Relaxed structures from a DFT study of gaseous MoO; name: molybdenum monoxide

They can include metastable forms and fragments. An ion may have rearranged or come apart. Learned potentials proposed many of the starting structures.

The neutral form of MoO (1 Mo and 1 O atoms, quintet), relaxed in ωB97X-D3(BJ):
2
pbc="F F F"
Mo 0.828 -0.003 0.137
O -0.828 0.003 -0.137

The cation of MoO (1 Mo and 1 O atoms, charge +1, quartet), relaxed in ωB97X-D3(BJ):
2
pbc="F F F"
Mo 0.8 -0.008 0.103
O -0.8 0.008 -0.103

The anion of MoO (1 Mo and 1 O atoms, charge -1, quartet), relaxed in ωB97X-D3(BJ):
2
pbc="F F F"
Mo 0.84 0.02 0.122
O -0.84 -0.02 -0.122
